Relaxed structures from a DFT study of monolayer InSe on a polar monolayer of α-In2Se3; 1×1 on 1×1 cells, the polar layer strained to fit

They can include metastable forms, forms that only their symmetry keeps from distorting, and reference structures, such as a clean host or a free molecule. Many lattices were held, and may come from another functional.

A free-standing sheet (2 In and 3 Se atoms), relaxed in r2SCAN+rVV10:
5
Lattice="3.4685 -2.0026 0 3.4685 2.0026 0 0 0 21" pbc="T T F"
Se 0 0 7.108
In 2.312 0 8.366
Se 2.312 0 10.874
In 4.625 0 12.568
Se 0 0 13.891

A free-standing sheet (2 In and 3 Se atoms), relaxed in rev-vdW-DF2:
5
Lattice="3.4942 -2.0174 0 3.4942 2.0174 0 0 0 21" pbc="T T F"
Se 0 0 7.074
In 2.329 0 8.352
Se 2.329 0 10.89
In 4.659 0 12.581
Se 0 0 13.927

A free-standing sheet (4 In and 5 Se atoms), loosely relaxed in rev-vdW-DF2:
9
Lattice="3.4942 -2.0174 0 3.4942 2.0174 0 0 0 30" pbc="T T F"
Se 4.659 0 6.999
In 0 0 8.277
Se 0 0 10.816
In 2.329 0 12.506
Se 4.659 0 13.857
Se 4.659 0 17.599
In 0 0 18.9
In 0 0 21.702
Se 4.659 0 23.001

A free-standing sheet (4 In and 5 Se atoms), loosely relaxed in rev-vdW-DF2:
9
Lattice="3.4942 -2.0174 0 3.4942 2.0174 0 0 0 30" pbc="T T F"
Se 4.659 0 7.368
In 0 0 8.646
Se 0 0 11.187
In 2.329 0 12.872
Se 4.659 0 14.225
Se 2.329 0 17.241
In 4.659 0 18.539
In 4.659 0 21.343
Se 2.329 0 22.643

A free-standing sheet (4 In and 5 Se atoms), loosely relaxed in rev-vdW-DF2:
9
Lattice="3.4942 -2.0174 0 3.4942 2.0174 0 0 0 30" pbc="T T F"
Se 4.659 0 7.404
In 0 0 8.682
Se 0 0 11.222
In 2.329 0 12.909
Se 4.659 0 14.26
Se 2.329 0 17.197
In 0 0 18.495
In 0 0 21.298
Se 2.329 0 22.597

A free-standing sheet (4 In and 5 Se atoms), loosely relaxed in rev-vdW-DF2:
9
Lattice="3.4942 -2.0174 0 3.4942 2.0174 0 0 0 30" pbc="T T F"
Se 4.659 0 7.391
In 0 0 8.669
Se 0 0 11.21
In 2.329 0 12.895
Se 4.659 0 14.246
Se 0 0 17.21
In 4.659 0 18.512
In 4.659 0 21.316
Se 0 0 22.616

A free-standing sheet (4 In and 5 Se atoms), loosely relaxed in rev-vdW-DF2:
9
Lattice="3.4942 -2.0174 0 3.4942 2.0174 0 0 0 30" pbc="T T F"
Se 4.659 0 7
In 0 0 8.278
Se 0 0 10.817
In 2.329 0 12.506
Se 4.659 0 13.858
Se 4.659 0 17.598
In 2.329 0 18.898
In 2.329 0 21.701
Se 4.659 0 23

A free-standing sheet (4 In and 5 Se atoms), relaxed in r2SCAN+rVV10:
9
Lattice="3.4685 -2.0026 0 3.4685 2.0026 0 0 0 30" pbc="T T F"
Se 4.625 0 7.408
In 0 0 8.665
Se 0 0 11.175
In 2.312 0 12.866
Se 4.625 0 14.192
Se 0 0 17.259
In 2.312 0 18.537
In 2.312 0 21.326
Se 0 0 22.606

A free-standing sheet (4 In and 5 Se atoms), loosely relaxed in rev-vdW-DF2:
9
Lattice="3.4942 -2.0174 0 3.4942 2.0174 0 0 0 30" pbc="T T F"
Se 2.329 0 7.369
In 0 0 8.715
Se 4.659 0 10.404
In 4.659 0 12.943
Se 2.329 0 14.225
Se 4.659 0 17.239
In 0 0 18.539
In 0 0 21.343
Se 4.659 0 22.642

A free-standing sheet (4 In and 5 Se atoms), loosely relaxed in rev-vdW-DF2:
9
Lattice="3.4942 -2.0174 0 3.4942 2.0174 0 0 0 30" pbc="T T F"
Se 2.329 0 6.989
In 0 0 8.335
Se 4.659 0 10.025
In 4.659 0 12.563
Se 2.329 0 13.846
Se 2.329 0 17.611
In 4.659 0 18.913
In 4.659 0 21.716
Se 2.329 0 23.015

A free-standing sheet (4 In and 5 Se atoms), loosely relaxed in rev-vdW-DF2:
9
Lattice="3.4942 -2.0174 0 3.4942 2.0174 0 0 0 30" pbc="T T F"
Se 2.329 0 7.368
In 0 0 8.714
Se 4.659 0 10.404
In 4.659 0 12.943
Se 2.329 0 14.222
Se 0 0 17.237
In 2.329 0 18.541
In 2.329 0 21.345
Se 0 0 22.644

A free-standing sheet (4 In and 5 Se atoms), loosely relaxed in rev-vdW-DF2:
9
Lattice="3.4942 -2.0174 0 3.4942 2.0174 0 0 0 30" pbc="T T F"
Se 2.329 0 6.989
In 0 0 8.335
Se 4.659 0 10.025
In 4.659 0 12.563
Se 2.329 0 13.846
Se 2.329 0 17.611
In 0 0 18.913
In 0 0 21.715
Se 2.329 0 23.015

A free-standing sheet (4 In and 5 Se atoms), loosely relaxed in rev-vdW-DF2:
9
Lattice="3.4942 -2.0174 0 3.4942 2.0174 0 0 0 30" pbc="T T F"
Se 2.329 0 7.345
In 0 0 8.691
Se 4.659 0 10.381
In 4.659 0 12.92
Se 2.329 0 14.201
Se 4.659 0 17.267
In 2.329 0 18.568
In 2.329 0 21.372
Se 4.659 0 22.672

A free-standing sheet (4 In and 5 Se atoms), relaxed in r2SCAN+rVV10:
9
Lattice="3.4685 -2.0026 0 3.4685 2.0026 0 0 0 30" pbc="T T F"
Se 2.312 0 7.394
In 0 0 8.718
Se 4.625 0 10.412
In 4.625 0 12.92
Se 2.312 0 14.177
Se 0 0 17.276
In 4.625 0 18.556
In 4.625 0 21.344
Se 0 0 22.624

A free-standing sheet (4 In and 5 Se atoms), relaxed in rev-vdW-DF2:
9
Lattice="3.4942 -2.0174 0 3.4942 2.0174 0 0 0 30" pbc="T T F"
Se 4.659 0 7.414
In 0 0 8.692
Se 0 0 11.233
In 2.329 0 12.919
Se 4.659 0 14.271
Se 0 0 17.182
In 2.329 0 18.481
In 2.329 0 21.285
Se 0 0 22.585

A free-standing sheet (4 In and 5 Se atoms), relaxed in rev-vdW-DF2:
9
Lattice="3.4942 -2.0174 0 3.4942 2.0174 0 0 0 30" pbc="T T F"
Se 2.329 0 7.397
In 0 0 8.743
Se 4.659 0 10.433
In 4.659 0 12.972
Se 2.329 0 14.253
Se 0 0 17.203
In 4.659 0 18.504
In 4.659 0 21.308
Se 0 0 22.607

A free-standing sheet (2 In and 3 Se atoms), relaxed in optB86b-vdW:
5
Lattice="3.4831 -2.011 0 3.4831 2.011 0 0 0 21" pbc="T T F"
Se 0 0 7.07
In 2.322 0 8.354
Se 2.322 0 10.889
In 4.644 0 12.58
Se 0 0 13.93

A free-standing sheet (4 In and 5 Se atoms), relaxed in optB86b-vdW:
9
Lattice="3.4831 -2.011 0 3.4831 2.011 0 0 0 30" pbc="T T F"
Se 4.644 0 7.405
In 0 0 8.688
Se 0 0 11.226
In 2.322 0 12.914
Se 4.644 0 14.269
Se 0 0 17.188
In 2.322 0 18.492
In 2.322 0 21.29
Se 0 0 22.594

A free-standing sheet (4 In and 5 Se atoms), relaxed in optB86b-vdW:
9
Lattice="3.4831 -2.011 0 3.4831 2.011 0 0 0 30" pbc="T T F"
Se 2.322 0 7.386
In 0 0 8.736
Se 4.644 0 10.427
In 4.644 0 12.963
Se 2.322 0 14.249
Se 0 0 17.209
In 4.644 0 18.515
In 4.644 0 21.314
Se 0 0 22.618
